Relaxed point defects in SnBa3S5 (P4/ncc)

Each is one defect in a periodic cell, named by the atoms that it adds and removes. Nearby atoms may have rearranged, and its site needn't be the most stable one. Unless it was free, the lattice is the bulk crystal's, which may come from another functional.

One interstitial Sn atom (Ba24S40Sn9, charge +1, atomic moments summing to 0.7 μB), relaxed in r2SCAN+rVV10:
73
Lattice="8.3876 8.3876 0 -8.3876 8.3876 0 0 0 14.5583" pbc="T T T"
Ba -6.352 10.402 0.035
Sn -2.014 10.611 0.039
Ba -2.273 6.266 0.052
Ba 2.115 10.536 0.196
S 0.78 5.071 1.414
S -5.16 7.449 1.429
S 7.485 8.931 1.441
S -0.826 9.112 1.436
S 3.705 7.336 1.534
S 5.065 11.707 1.505
S -3.158 11.821 1.771
Sn -1.723 14.119 1.827
S 0.736 13.179 1.983
S 2.092 2.092 3.323
Ba -0.742 3.411 3.548
Ba -3.476 9.035 3.511
S 2.163 10.348 3.504
S -2.091 6.252 3.629
Ba 0.775 7.56 3.586
Ba 3.454 13.29 3.619
Ba -7.507 7.701 3.745
Ba 4.931 9.132 3.711
Ba 3.339 4.835 3.765
Ba -0.628 11.489 4.02
S -2.047 14.543 4.168
S 4.968 11.767 5.742
S -0.73 0.887 5.807
S 0.776 4.901 5.769
S 3.319 7.571 5.809
S -4.961 7.663 5.786
S -3.475 11.517 5.803
S -0.721 9.004 5.884
S 0.969 13.316 5.854
Ba -2.109 6.242 7.019
Sn -2.06 2.198 7.259
Sn -6.18 6.314 7.299
Sn 2.001 6.266 7.274
Sn -2.101 10.318 7.312
Ba 2.137 10.482 7.446
Ba -2.089 14.666 7.403
Ba -6.251 10.481 7.48
S -0.858 3.593 8.747
S 3.38 5.019 8.722
S -7.559 7.563 8.739
S 5.029 9.257 8.708
S -0.858 11.748 8.724
S -4.812 5.098 8.783
S 0.679 7.491 8.809
S -3.33 9.022 8.838
S 6.278 6.326 10.522
S 2.073 10.519 10.643
Ba -0.72 0.935 10.699
S 2.119 2.151 10.686
Ba 3.362 7.72 10.741
Ba -3.468 11.802 10.823
Ba 0.813 13.333 10.811
Ba -3.466 3.552 11.014
Ba 0.739 4.979 11.008
Ba -4.912 7.646 11.048
Ba -0.748 9.137 11.012
S -2.065 6.336 11.416
S -7.549 7.843 12.764
S 3.412 4.946 13.015
S 4.776 9.416 12.961
S -0.712 3.246 13.104
S 1.11 7.806 13.099
S -0.758 11.965 13.125
S -3.479 9.457 13.154
S 3.168 13.342 13.16
Ba 6.204 6.695 13.397
Sn 6.286 10.38 14.536
Sn 1.62 14.649 14.539
Sn 2.216 6.309 14.555

S in place of one Ba atom (Ba23S41Sn8, charge +2), loosely relaxed in r2SCAN+rVV10:
72
Lattice="8.3876 8.3876 0 -8.3876 8.3876 0 0 0 14.5583" pbc="T T T"
Sn 2.064 6.12 0.019
Sn -1.991 10.509 0.047
Sn -6.284 6.381 0.062
Sn 6.312 10.452 0.066
S 0.399 5.049 1.243
S -3.21 3.556 1.505
S -4.923 7.674 1.512
S -0.754 9.038 1.458
S -3.031 11.99 1.533
S 7.417 8.994 1.596
S 0.65 13.665 1.589
S 3.655 6.931 1.734
S -5.9 10.586 2.815
S 2.175 10.431 3.19
S 3.754 5.406 3.435
Ba -4.911 4.973 3.632
Ba -7.433 7.831 3.623
Ba 4.838 9.243 3.647
Ba -0.543 11.671 3.613
Ba -0.785 3.574 3.69
S 2.389 4.013 3.744
Ba 0.915 7.426 3.697
Ba -3.165 9.124 3.661
S -2.086 6.296 3.941
S 0.691 13.62 5.649
S 7.587 9.17 5.705
S -3.244 11.88 5.699
S -5.065 7.856 5.784
S -0.571 9.234 5.831
S 4.918 11.71 5.806
S 3.466 7.799 5.969
S 0.64 5.043 6.078
Sn -6.309 6.397 7.201
Sn -1.984 10.582 7.202
Sn 2.181 6.332 7.296
Ba -2.055 6.383 7.272
Sn 6.308 10.46 7.26
Ba 2.177 2.198 7.635
Ba 2.166 10.448 7.609
Ba -2.083 14.672 7.639
S -4.968 5.088 8.665
S -3.262 9.258 8.734
S -0.811 3.346 8.8
S 3.479 5.018 8.795
S -7.566 7.638 8.771
S 5.083 9.192 8.847
S -0.7 11.831 8.765
S 0.899 7.592 8.868
Ba -0.736 0.756 10.906
Ba -3.416 3.49 10.921
Ba 0.763 4.977 10.888
Ba -4.858 7.672 10.868
Ba -0.671 9.155 10.94
S -6.239 10.506 10.86
S 2.184 10.535 10.881
Ba -3.339 11.818 10.897
Ba 0.839 13.368 10.905
S -2.049 6.309 11.041
Ba 3.489 7.654 10.965
S -2.048 14.682 10.959
S -0.792 3.208 12.989
S 3.393 4.924 13.037
S -7.522 7.639 13.043
S -0.664 11.736 13.03
S -5.022 5.028 13.134
S 1.057 7.705 13.137
S -3.35 9.285 13.056
S 4.848 9.119 13.317
Ba -6.241 10.474 14.134
Ba -2.012 14.589 14.22
Ba -2.122 6.373 14.344
Ba 2.086 10.596 14.463

S in place of one Ba atom (Ba23S41Sn8, charge +4), loosely relaxed in r2SCAN+rVV10:
72
Lattice="8.3876 8.3876 0 -8.3876 8.3876 0 0 0 14.5583" pbc="T T T"
Sn 2.05 6.123 0.02
Sn -6.355 6.395 0.092
Sn 6.218 10.46 0.122
S 0.662 4.967 1.505
S 3.866 7.06 1.529
S -2.638 12.188 1.471
S 0.609 13.479 1.513
S -0.72 0.908 1.612
S -3.283 3.582 1.555
S -1.009 8.928 1.577
S -5.258 7.83 1.65
S -4.547 12.069 2.159
S 3.901 5.673 3.187
S 2.124 10.318 3.158
Ba 0.57 15.875 3.639
Ba 4.844 9.271 3.679
Ba 3.391 13.331 3.681
Ba -0.883 3.562 3.757
S 5.741 5.992 3.789
Ba 0.826 7.416 3.764
Ba -3.335 8.986 3.799
Ba -0.53 11.508 3.764
S -2.164 6.263 4.012
S -5.382 7.833 5.679
S 7.571 9.19 5.732
S -3.499 11.639 5.705
S 0.897 4.802 5.849
S 4.841 11.675 5.823
S 0.629 13.412 5.769
S 3.346 7.77 5.904
S -0.666 9.147 5.879
Sn 2.161 6.227 7.244
Sn -2.149 10.458 7.227
Sn 1.983 14.736 7.226
Ba -2.024 6.243 7.312
Sn 6.234 10.425 7.276
Ba 2.097 2.114 7.621
Ba 6.194 6.212 7.596
Ba 2.067 10.403 7.59
S -5.008 5.074 8.654
S -3.363 9.08 8.74
S -0.901 3.383 8.774
S 3.429 4.979 8.816
S 0.813 7.448 8.797
S 4.996 9.14 8.834
S -0.873 11.739 8.781
S 0.7 15.928 8.798
S 2.047 2.065 10.884
Ba 0.709 4.924 10.901
Ba -4.952 7.597 10.88
Ba -0.731 9.061 10.86
Ba 7.574 9.135 10.873
S 2.103 10.484 10.902
Ba -3.45 11.74 10.896
Ba 4.877 11.888 10.894
Ba 0.756 13.302 10.874
Ba 3.418 7.627 10.98
S -2.119 14.636 10.959
S -2.107 6.279 11.107
S -0.977 3.235 12.995
S -7.578 7.596 13.005
S -0.752 11.598 13.026
S 3.362 4.862 13.098
S -5.05 5.053 13.189
S 0.919 7.665 13.22
S -3.591 9.228 13.156
S 4.718 8.999 13.543
Ba -1.941 14.654 14.042
Ba 1.868 2.047 14.112
Ba -2.12 6.22 14.371
Sn -2.009 10.272 14.506
Ba 2.062 10.652 14.492

S in place of one Ba atom (Ba23S41Sn8, charge -2), relaxed in r2SCAN+rVV10:
72
Lattice="8.3876 8.3876 0 -8.3876 8.3876 0 0 0 14.5583" pbc="T T T"
Sn -6.335 6.349 0.013
Sn -2.227 10.453 0.066
Ba 2.11 2.126 0.421
S 3.458 7.621 1.208
S -3.168 3.571 1.407
S 0.591 5.017 1.387
S -0.92 9.004 1.438
S -4.927 7.516 1.528
S 7.523 9.106 1.516
S 0.591 13.606 1.491
S -3.426 11.758 1.612
S 2.14 10.488 3.091
S -1.973 14.502 3.367
Ba 0.996 7.441 3.555
Ba 4.873 9.04 3.614
Ba -0.672 11.615 3.557
Ba 3.449 13.273 3.557
Ba -0.709 3.459 3.692
Ba -7.588 7.65 3.69
Ba -3.434 9.14 3.693
S -6.351 10.388 3.655
S -2.097 6.279 3.847
S 4.622 6.205 4.419
S 0.856 13.25 5.739
S -5.083 7.614 5.835
S -0.622 9.142 5.779
S 7.487 9.104 5.803
S -3.331 11.663 5.758
S 4.891 11.719 5.762
S 0.832 5.065 5.87
S 2.912 8.329 5.978
Ba 2.165 2.298 7.053
Ba -2.051 6.264 7.073
Ba -2.105 14.504 7.084
Sn 2.128 6.505 7.233
Sn -2.034 10.374 7.228
Sn 6.164 10.424 7.268
Sn 2.066 14.606 7.279
Ba 1.977 10.593 7.76
S 3.552 5.202 8.644
S -0.973 3.448 8.699
S -4.943 5.039 8.804
S -3.179 8.969 8.757
S -0.907 11.788 8.816
S 0.578 15.672 8.767
S 0.722 7.486 8.908
S 4.969 9.163 8.866
S -6.282 10.465 10.312
Ba -0.728 0.731 10.835
Ba 0.734 4.885 10.819
Ba -3.503 11.795 10.831
Ba -4.976 7.659 10.856
Ba -3.444 3.456 10.965
Ba 3.437 7.583 10.98
Ba -0.805 9.081 11
S 2.065 10.472 10.951
Ba 0.662 13.306 11.01
S -2.14 6.236 11.205
S 6.254 6.266 11.209
S -0.566 3.194 12.999
S 0.858 7.494 13.004
S 4.991 9.321 13.011
S 3.283 4.74 13.067
S -7.463 7.769 13.054
S -3.576 9.26 13.066
S -0.828 11.66 13.122
S 3.232 13.311 13.099
Ba -2.092 6.3 14.424
Sn -2.005 2.102 14.531
Sn 2.092 6.164 14.546
Ba 6.184 6.221 14.49
Ba 2.059 10.375 14.454

S in place of one Ba atom (Ba23S41Sn8, charge -4), loosely relaxed in r2SCAN+rVV10:
72
Lattice="8.3876 8.3876 0 -8.3876 8.3876 0 0 0 14.5583" pbc="T T T"
Sn -2.055 10.485 0.106
Ba 2.161 10.465 0.052
Ba 5.994 6.349 0.191
S -0.128 4.734 0.414
Sn 1.981 6.08 0.377
Ba 2.214 2.299 0.526
S 3.404 7.905 1.296
S -3.327 3.47 1.37
S 0.586 13.56 1.425
S -0.793 0.824 1.51
S -5.022 7.526 1.584
S -0.904 8.985 1.552
S -3.265 11.813 1.619
S 2.35 4.945 2.512
S 2.087 10.583 3.324
Ba -0.388 3.675 3.366
Ba -4.844 4.921 3.608
Ba 4.955 9.178 3.58
Ba -0.765 11.841 3.621
Ba 1.065 7.578 3.669
Ba -3.385 9.141 3.714
Ba 0.745 15.968 3.708
S 6.355 6.375 3.817
S -6.257 10.242 3.779
S -2.029 6.301 3.904
S -0.756 1.089 5.739
S -0.624 9.266 5.818
S -3.385 11.718 5.761
S 0.976 13.174 5.753
S -5.002 7.567 5.858
S 3.319 7.897 5.939
S 4.684 11.702 5.942
S 0.762 5.033 5.976
Ba 6.203 6.275 6.906
Ba 2.1 2.234 7.059
Ba -2.033 6.287 7.143
Sn 2.17 6.351 7.318
Sn -2.042 10.499 7.28
Sn 6.216 10.535 7.313
Sn 2.135 14.553 7.278
Ba 2.067 10.455 7.571
S 0.56 15.675 8.618
S 3.662 5.19 8.743
S -1.003 3.549 8.815
S -3.083 9.005 8.803
S 5.07 9.061 8.803
S -0.879 11.901 8.805
S -4.926 5.103 8.915
S 0.803 7.484 8.906
S -6.275 10.484 10.315
Ba 7.602 8.884 10.718
S 2.128 10.499 10.773
Ba -4.934 7.734 10.888
Ba -3.395 3.409 11.001
Ba -3.497 11.825 10.973
Ba 0.723 13.31 11
Ba 3.479 7.61 11.1
Ba -0.677 9.057 11.071
Ba 0.731 4.943 11.176
S -2.12 6.263 11.282
S -2.095 14.577 11.443
S -0.53 2.705 12.629
S -7.346 7.893 13.032
S 4.95 9.341 13.085
S -3.535 9.373 13.129
S -0.642 11.552 13.096
S 3.264 13.385 13.071
S 3.328 4.902 13.232
S 1.018 7.639 13.191
Ba -2.393 6.537 14.444
Sn -1.915 2.206 14.475
Sn -6.381 6.381 14.541

S in place of one Ba atom (Ba23S41Sn8, charge +1, atomic moments summing to 0.6 μB), loosely relaxed in r2SCAN+rVV10:
72
Lattice="8.3876 8.3876 0 -8.3876 8.3876 0 0 0 14.5583" pbc="T T T"
Sn -2.042 2.077 0.032
Sn -6.297 6.332 0.05
Ba 2.17 10.422 0.008
Sn 2.138 6.277 0.051
Sn -1.962 10.535 0.067
S 0.541 5.07 1.288
S 3.553 7.625 1.379
S -3.258 3.483 1.495
S -4.912 7.557 1.531
S -0.721 9.057 1.476
S 7.402 8.974 1.568
S -3.105 11.949 1.553
S 0.597 13.634 1.562
S -6.045 10.322 2.838
S 3.229 5.068 3.41
S 2.169 10.521 3.398
Ba -4.895 4.977 3.646
Ba -7.52 7.71 3.622
Ba -3.191 9.112 3.639
Ba -0.57 11.675 3.632
Ba -0.77 3.59 3.655
Ba 0.982 7.451 3.675
Ba 4.833 9.224 3.652
S -2.079 6.31 3.905
S 2.414 3.464 4.174
S -0.762 0.813 5.697
S -3.15 11.944 5.725
S 0.674 13.587 5.707
S -5.096 7.833 5.759
S -0.607 9.207 5.83
S 4.961 11.739 5.817
S 0.587 5.13 6.038
S 3.519 7.752 5.959
Sn -6.315 6.398 7.218
Sn -1.961 10.586 7.22
Sn -2.044 2.091 7.26
Sn 2.171 6.331 7.271
Ba -2.058 6.406 7.275
Ba 2.172 2.198 7.628
Ba 2.18 10.45 7.559
Ba -2.081 14.672 7.655
S -4.963 5.094 8.669
S -3.29 9.277 8.724
S -0.768 3.355 8.797
S 3.464 5.012 8.779
S 0.899 7.608 8.84
S -7.56 7.66 8.78
S 5.114 9.199 8.829
S -0.684 11.829 8.791
S 2.193 10.536 10.821
Ba -0.719 0.791 10.93
Ba -3.398 3.486 10.911
Ba 0.772 5.007 10.9
Ba -4.855 7.682 10.899
Ba 3.469 7.665 10.938
Ba -0.669 9.18 10.926
S -6.216 10.524 10.865
Ba -3.335 11.842 10.917
Ba 0.856 13.366 10.929
S -2.031 14.696 10.941
S -2.068 6.316 10.985
S -0.719 3.296 13.038
S 3.417 4.994 13.049
S 0.932 7.623 13.038
S 5.029 9.268 13.025
S -7.485 7.671 13.055
S -3.316 9.284 13.085
S -0.639 11.752 13.056
S 3.362 13.364 13.137
Ba -6.166 10.572 14.162
Ba -2.097 14.663 14.228
Ba -2.053 6.342 14.339

S in place of one Ba atom (Ba23S41Sn8, charge +3, atomic moments summing to 0.7 μB), loosely relaxed in r2SCAN+rVV10:
72
Lattice="8.3876 8.3876 0 -8.3876 8.3876 0 0 0 14.5583" pbc="T T T"
Sn 2.084 6.097 0.032
Sn 6.276 10.476 0.101
Sn 2.015 14.701 0.085
S 3.905 7.176 1.434
S -3.314 3.515 1.547
S 0.566 5.104 1.489
S -0.948 8.948 1.548
S -2.913 12.074 1.499
S 0.555 13.435 1.493
S -0.67 0.962 1.616
S -5.232 7.693 1.64
S -4.802 11.545 2.079
S 3.962 5.985 3.191
S 2.115 10.352 3.208
Ba 0.544 15.865 3.62
Ba -0.837 3.578 3.732
Ba -3.363 9.021 3.74
Ba 4.839 9.262 3.727
Ba -0.611 11.555 3.722
Ba 3.387 13.329 3.674
S 5.844 6.138 3.806
Ba 0.841 7.448 3.773
S -2.174 6.255 3.988
S -0.75 0.877 5.732
S -5.386 7.818 5.667
S -3.495 11.679 5.706
S 4.863 11.694 5.834
S 0.619 13.406 5.773
S 0.871 4.856 5.871
S -0.696 9.166 5.864
S 3.343 7.835 6.017
Sn -2.164 10.471 7.226
Sn 1.976 14.734 7.229
Sn 2.145 6.249 7.284
Ba -2.022 6.258 7.289
Sn 6.262 10.446 7.286
Ba 2.09 2.119 7.612
Ba 6.194 6.207 7.587
Ba 2.058 10.42 7.604
S -5.011 5.069 8.664
S -3.384 9.083 8.736
S -0.879 3.388 8.799
S 3.419 4.967 8.824
S 0.789 7.459 8.839
S -0.87 11.725 8.79
S 0.696 15.943 8.796
S 5.038 9.16 8.856
Ba 0.73 4.929 10.918
Ba -4.954 7.586 10.891
Ba -0.741 9.061 10.915
Ba 7.576 9.128 10.92
S -6.331 10.44 10.882
S 2.116 10.472 10.897
Ba -3.44 11.715 10.9
Ba 4.9 11.861 10.92
Ba 0.76 13.292 10.873
S -2.125 14.614 10.945
Ba 3.423 7.616 10.971
S -2.107 6.267 11.098
S -0.91 3.301 13.017
S -0.736 11.607 13.031
S 0.787 15.929 13.024
S 3.361 4.829 13.081
S -3.527 9.184 13.15
S 0.976 7.657 13.203
S 3.336 13.392 13.173
S 4.872 9.064 13.359
Ba 1.92 2.002 14.132
Ba -1.992 14.562 14.06
Ba -2.124 6.25 14.379
Ba 2.078 10.582 14.509
Sn -2.034 10.337 14.551

S in place of one Ba atom (Ba23S41Sn8, charge -1, atomic moments summing to 0.6 μB), loosely relaxed in r2SCAN+rVV10:
72
Lattice="8.3876 8.3876 0 -8.3876 8.3876 0 0 0 14.5583" pbc="T T T"
Sn 2.096 6.192 0
Sn 2.032 14.722 0.01
Sn -2.214 10.493 0.062
Ba 2.123 2.145 0.408
S 3.45 7.6 1.297
S -3.239 3.467 1.434
S 0.596 5.015 1.377
S -0.895 9.052 1.429
S -4.951 7.526 1.505
S 7.546 9.088 1.52
S 0.584 13.582 1.494
S -3.412 11.81 1.602
S 2.096 10.498 3.178
S -1.979 14.626 3.213
Ba 0.925 7.44 3.562
Ba 4.827 9.163 3.566
S -6.33 10.402 3.643
Ba -0.693 11.659 3.585
Ba 3.437 13.305 3.556
Ba -0.689 3.443 3.674
Ba -7.547 7.665 3.712
Ba -3.436 9.153 3.661
S -2.101 6.268 3.803
S 4.92 6.058 4.531
S -5.026 7.549 5.797
S 7.489 9.113 5.798
S -0.622 9.184 5.771
S -3.41 11.636 5.756
S 4.837 11.687 5.752
S 0.747 13.314 5.766
S 0.8 5.017 5.854
S 3.072 8.124 5.934
Ba 2.134 2.202 7.133
Ba -2.081 6.268 7.063
Sn 2.084 6.421 7.236
Sn -2.046 10.41 7.224
Sn 6.176 10.449 7.254
Sn 2.076 14.596 7.255
Ba -2.076 14.627 7.564
Ba 2.013 10.525 7.653
S -0.989 3.477 8.703
S 3.463 5.123 8.676
S -3.24 9.01 8.728
S -4.97 4.993 8.782
S 5.011 9.143 8.848
S -0.871 11.761 8.815
S 0.732 15.812 8.768
S 0.715 7.517 8.856
S 2.085 2.089 10.424
Ba -0.716 0.771 10.847
Ba 0.723 4.899 10.841
Ba -3.513 11.769 10.845
Ba -4.967 7.655 10.881
S 2.074 10.461 10.912
Ba -3.447 3.446 10.973
S 6.263 6.263 10.96
Ba 3.405 7.602 10.955
Ba -0.814 9.086 10.993
Ba 0.713 13.298 10.983
S -2.144 6.246 11.192
S -0.626 3.231 13.022
S 0.858 7.524 13.023
S -7.55 7.681 13.035
S 5.024 9.227 13.015
S 3.332 4.831 13.053
S -3.569 9.273 13.086
S -0.856 11.714 13.085
S 3.253 13.305 13.119
Ba 6.192 6.238 14.346
Ba -2.105 6.283 14.434
Sn -2.015 2.061 14.536
Ba 2.05 10.388 14.501

S in place of one Ba atom (Ba23S41Sn8, charge -3, atomic moments summing to 0.6 μB), loosely relaxed in r2SCAN+rVV10:
72
Lattice="8.3876 8.3876 0 -8.3876 8.3876 0 0 0 14.5583" pbc="T T T"
Ba 6.049 6.307 0.132
Ba 2.127 10.37 0.097
Sn -2.029 10.492 0.088
Ba 2.179 2.215 0.308
Sn 2.001 5.965 0.37
S -0.113 4.796 0.56
S -3.32 3.472 1.396
S 3.347 7.704 1.413
S -0.88 8.981 1.529
S 7.546 9.174 1.507
S 0.602 13.587 1.477
S -5.026 7.561 1.568
S -3.245 11.812 1.589
S 2.439 4.724 2.652
S 2.09 10.535 3.333
Ba -0.53 3.679 3.44
S -6.222 10.529 3.534
Ba -4.886 4.925 3.595
Ba 4.948 9.138 3.616
Ba -0.759 11.859 3.638
Ba 1.001 7.511 3.694
Ba -7.65 7.683 3.682
Ba -3.357 9.164 3.676
S -2.087 6.331 3.926
S -1.976 14.773 3.863
S 1.022 13.225 5.733
S -0.666 1.109 5.756
S -5.103 7.757 5.832
S -0.63 9.272 5.809
S -3.409 11.716 5.751
S 3.301 7.869 5.933
S 4.763 11.691 5.877
S 0.726 5.012 5.996
Ba 6.21 6.252 6.946
Ba 2.122 2.292 7.247
Ba -2.042 6.326 7.169
Sn -2.123 2.161 7.302
Sn -6.251 6.253 7.257
Sn 2.138 6.347 7.314
Sn -2.054 10.508 7.265
Ba 2.087 10.482 7.522
S 3.59 5.133 8.745
S 0.571 15.708 8.652
S -0.978 3.548 8.836
S -4.871 5.148 8.833
S -3.118 9.052 8.813
S 5.104 9.068 8.776
S -0.869 11.92 8.765
S 0.787 7.5 8.894
S -6.282 10.485 10.422
S 2.142 10.508 10.726
Ba 7.611 8.929 10.756
Ba -4.927 7.713 10.893
Ba 3.472 7.609 11.045
Ba -3.46 11.821 10.953
Ba 4.971 11.801 10.986
Ba 0.734 13.314 10.969
Ba 0.736 4.952 11.13
Ba -0.653 9.056 11.084
S -2.119 6.26 11.268
S -2.099 14.59 11.407
S -0.582 2.777 12.708
S -7.368 7.848 13.035
S 4.885 9.286 13.129
S -3.489 9.37 13.093
S -0.597 11.576 13.101
S 3.263 13.356 13.087
S 3.34 4.838 13.221
S 1.068 7.584 13.175
Ba -2.394 6.542 14.413
Sn -1.992 2.151 14.492
Sn 2.015 14.744 14.551

S in place of one Sn atom (Ba24S41Sn7, charge +2), relaxed in r2SCAN+rVV10:
72
Lattice="8.3876 8.3876 0 -8.3876 8.3876 0 0 0 14.5583" pbc="T T T"
Ba 2.254 10.445 0.049
S -2.095 10.484 -0.001
Sn 6.293 10.478 0
Sn 2.094 14.676 0.015
Ba 1.94 2.131 0.05
S -1.346 9.06 1.244
S -2.845 11.908 1.248
S -3.328 3.43 1.5
S 0.698 5.108 1.483
S -4.871 7.491 1.452
S 3.499 7.468 1.485
S 7.524 9.138 1.5
S 0.675 13.474 1.454
S -6.249 10.507 3.281
S 2.056 10.455 3.279
Ba -0.728 3.441 3.631
Ba 3.418 4.914 3.606
Ba -7.627 7.643 3.621
Ba 0.781 7.66 3.61
Ba 4.924 9.133 3.636
Ba 3.434 13.321 3.613
S -2.061 6.365 3.662
Ba -3.515 9.151 3.679
Ba -0.676 11.814 3.679
S -2.129 14.598 3.668
S -0.779 0.807 5.786
S 0.853 4.929 5.774
S -5.045 7.625 5.797
S 3.343 7.637 5.775
S -0.736 9.236 5.784
S -3.458 11.726 5.789
S 4.971 11.769 5.784
S 0.857 13.333 5.8
Ba -2.088 6.3 7.022
Ba -2.112 14.657 7.03
Sn -2.096 2.097 7.277
Sn -6.287 6.286 7.301
Sn 2.095 6.285 7.257
Sn -2.095 10.48 7.276
Ba -6.273 10.473 7.534
Ba 2.085 10.49 7.536
S -0.81 3.422 8.767
S -4.931 5.043 8.783
S 3.444 5.046 8.754
S 0.754 7.528 8.758
S -3.34 9.124 8.771
S 5.003 9.169 8.772
S -0.853 11.839 8.769
S 0.744 15.917 8.783
Ba -3.443 3.462 10.925
Ba 0.74 4.952 10.942
Ba -4.915 7.607 10.948
Ba 3.453 7.624 10.939
Ba -0.762 9.062 10.876
Ba 7.639 9.116 10.917
S -6.216 10.449 10.888
S 2.02 10.517 10.89
Ba -3.429 11.9 10.878
Ba 0.72 13.358 10.95
S -2.119 6.331 11.281
S -2.074 14.635 11.273
S -0.754 3.322 13.059
S 3.298 4.869 13.101
S -7.475 7.685 13.071
S 0.898 7.712 13.105
S 4.95 9.25 13.058
S 3.281 13.282 13.072
S -3.52 9.735 13.315
S -0.672 11.232 13.306
Ba -2.133 6.131 14.508
Sn 2.099 6.289 14.542
Ba 6.327 6.445 14.503

S in place of one Sn atom (Ba24S41Sn7, charge +1, atomic moments summing to 0.6 μB), relaxed in r2SCAN+rVV10:
72
Lattice="8.3876 8.3876 0 -8.3876 8.3876 0 0 0 14.5583" pbc="T T T"
S -2.096 10.483 -0.001
Sn 6.293 10.479 0
Sn 2.095 14.677 0.002
Ba 2.051 2.099 0.075
Ba 2.146 10.477 0.071
S -1.094 9.149 1.337
S -3.111 11.808 1.344
S -3.297 3.473 1.492
S 0.692 5.116 1.489
S -4.89 7.483 1.47
S 3.502 7.461 1.489
S 7.491 9.095 1.492
S 0.693 13.481 1.469
S -6.261 10.5 3.312
S 2.066 10.462 3.308
Ba -0.729 3.442 3.622
Ba 3.442 4.918 3.615
Ba -7.638 7.649 3.63
Ba 0.753 7.658 3.617
Ba -3.481 9.135 3.639
Ba 4.924 9.133 3.626
Ba -0.713 11.829 3.637
Ba 3.443 13.312 3.622
S -2.083 6.321 3.79
S -2.11 14.643 3.792
S -0.711 0.877 5.794
S 0.89 4.902 5.78
S -5.073 7.66 5.793
S 3.306 7.667 5.78
S -0.708 9.276 5.787
S -3.481 11.689 5.787
S 4.912 11.704 5.791
S 0.885 13.294 5.793
Ba -2.102 6.293 7.083
Ba -2.1 14.666 7.091
Sn -2.094 2.097 7.278
Sn 2.095 6.286 7.27
Sn -2.094 10.482 7.279
Sn 2.097 14.672 7.285
Ba -6.281 10.482 7.472
Ba 2.094 10.478 7.474
S -0.876 3.479 8.765
S -4.906 5.081 8.776
S 3.479 5.077 8.76
S 0.722 7.499 8.765
S -3.305 9.097 8.771
S 5.07 9.106 8.765
S -0.888 11.871 8.77
S 0.715 15.879 8.777
S -6.256 10.471 10.764
S 2.066 10.495 10.764
Ba -3.446 3.461 10.933
Ba 0.731 4.943 10.936
Ba -4.919 7.631 10.939
Ba 3.464 7.634 10.931
Ba -0.747 9.102 10.916
Ba 7.643 9.117 10.928
Ba -3.442 11.864 10.919
Ba 0.726 13.333 10.943
S -2.115 6.32 11.247
S -2.077 14.648 11.241
S -0.712 3.291 13.066
S 3.294 4.889 13.084
S -7.466 7.692 13.065
S 0.902 7.691 13.087
S 4.909 9.283 13.065
S 3.275 13.279 13.065
S -3.424 9.473 13.223
S -0.761 11.491 13.208
Ba -2.104 6.239 14.481
Ba 6.297 6.334 14.48
Sn 2.098 6.289 14.554

Ba in place of one S atom (Ba25S39Sn8, charge +4), relaxed in r2SCAN+rVV10:
72
Lattice="8.3876 8.3876 0 -8.3876 8.3876 0 0 0 14.5583" pbc="T T T"
Sn -1.966 2.152 0.056
Sn 2.152 6.162 0.059
Sn -6.345 6.423 0.061
Sn -2.228 10.43 0.058
Ba 2.097 10.484 0.109
S -3.366 3.469 1.452
S 3.472 7.56 1.451
S -0.829 9.111 1.451
S 0.721 13.412 1.452
S -0.51 1.053 1.641
S 1.052 4.704 1.643
S -5.239 7.88 1.641
S -3.685 11.532 1.64
S 2.097 10.486 3.376
Ba 2.098 2.099 3.521
Ba 3.391 13.322 3.649
Ba -1.119 3.721 3.67
Ba 3.718 5.314 3.67
Ba 0.801 7.652 3.654
Ba -3.073 8.869 3.672
Ba 4.928 9.19 3.653
Ba -0.737 11.775 3.651
Ba 0.477 15.66 3.671
S -2.099 6.293 4.251
S -2.094 14.677 4.255
S -0.434 1.182 5.593
S 1.174 4.632 5.595
S -5.372 7.955 5.593
S -3.76 11.406 5.593
S 3.232 7.74 5.79
S -0.645 9.35 5.793
S 4.84 11.622 5.789
S 0.961 13.226 5.79
Sn -1.987 2.13 7.183
Sn 2.127 6.182 7.184
Sn -6.32 6.401 7.181
Sn -2.207 10.458 7.182
Ba 2.098 10.486 7.416
Ba -2.095 6.294 7.516
Ba 6.29 6.292 7.518
Ba 2.098 2.099 7.726
S -0.82 3.479 8.746
S 3.477 5.015 8.745
S -4.961 5.15 8.682
S 0.77 7.438 8.684
S -3.372 9.109 8.745
S 5.145 9.161 8.684
S -0.952 11.815 8.68
S 0.717 15.953 8.745
S 2.097 10.486 10.802
S 2.096 2.099 10.862
Ba 0.788 4.99 10.892
S -2.096 6.292 10.937
S 6.29 6.292 10.939
Ba -4.979 7.599 10.887
Ba 3.471 7.678 10.908
Ba -0.71 9.112 10.91
Ba 7.597 9.176 10.891
Ba -3.401 11.796 10.892
Ba 4.905 11.862 10.91
Ba 0.72 13.292 10.91
S -0.772 3.455 13.045
S 3.454 4.97 13.044
S -3.42 9.13 13.043
S 0.744 16.002 13.045
S -5.033 5.097 13.148
S 5.094 9.225 13.149
S 0.834 7.489 13.152
S -0.897 11.743 13.151
Ba 2.098 2.098 13.983
Ba -2.099 6.293 14.139
Ba 6.291 6.293 14.139
